Relaxed structures from a DFT study of these cases:
- bulk tetragonal (P4mm) PbTiO3; stress-free
- bulk fcc Al; stress-free
- a shorted capacitor of tetragonal (P4mm) PbTiO3 (001) between Al(001) electrodes; 17 cation planes thick, ending in TiO2, fcc Al strained to fit the film, abrupt single-domain model

They can include metastable forms, forms that only their symmetry keeps from distorting, and reference structures, such as a clean host or a free molecule. Many lattices were held, and may come from another functional. Learned potentials proposed many of the starting structures, and made any amorphous part.

A periodic stack of film and electrode (10 Al, 26 O, 8 Pb and 9 Ti atoms), relaxed in r2SCAN+rVV10 with its third lattice vector free:
53
Lattice="3.8785 0 0 0 3.8785 0 0 0 45.7109" pbc="T T T"
Pb 0 0 0.065
O 1.939 0 1.638
O 0 1.939 1.638
Ti 1.939 1.939 1.988
O 1.939 1.939 3.758
Pb 0 0 4.226
O 1.939 0 5.818
O 0 1.939 5.818
Ti 1.939 1.939 6.152
O 1.939 1.939 7.926
Pb 0 0 8.371
O 1.939 0 9.976
O 0 1.939 9.976
Ti 1.939 1.939 10.3
O 1.939 1.939 12.078
Pb 0 0 12.511
O 1.939 0 14.125
O 0 1.939 14.125
Ti 1.939 1.939 14.442
O 1.939 1.939 16.224
Pb 0 0 16.639
O 1.939 0 18.259
O 0 1.939 18.259
Ti 1.939 1.939 18.565
O 1.939 1.939 20.355
Pb 0 0 20.749
O 1.939 0 22.383
O 0 1.939 22.383
Ti 1.939 1.939 22.669
O 1.939 1.939 24.477
Pb 0 0 24.829
O 1.939 0 26.5
O 0 1.939 26.5
Ti 1.939 1.939 26.729
O 1.939 1.939 28.573
Pb 0 0 28.862
O 1.939 0 30.632
O 0 1.939 30.632
Ti 1.939 1.939 30.706
Al 1.939 0 32.69
Al 0 1.939 32.69
Al 0 0 34.843
Al 1.939 1.939 34.924
Al 1.939 0 37.015
Al 0 1.939 37.015
Al 1.939 1.939 39.138
Al 0 0 39.222
Al 1.939 0 41.252
Al 0 1.939 41.252
O 1.939 0 43.103
O 0 1.939 43.103
Ti 1.939 1.939 43.529
O 1.939 1.939 45.297
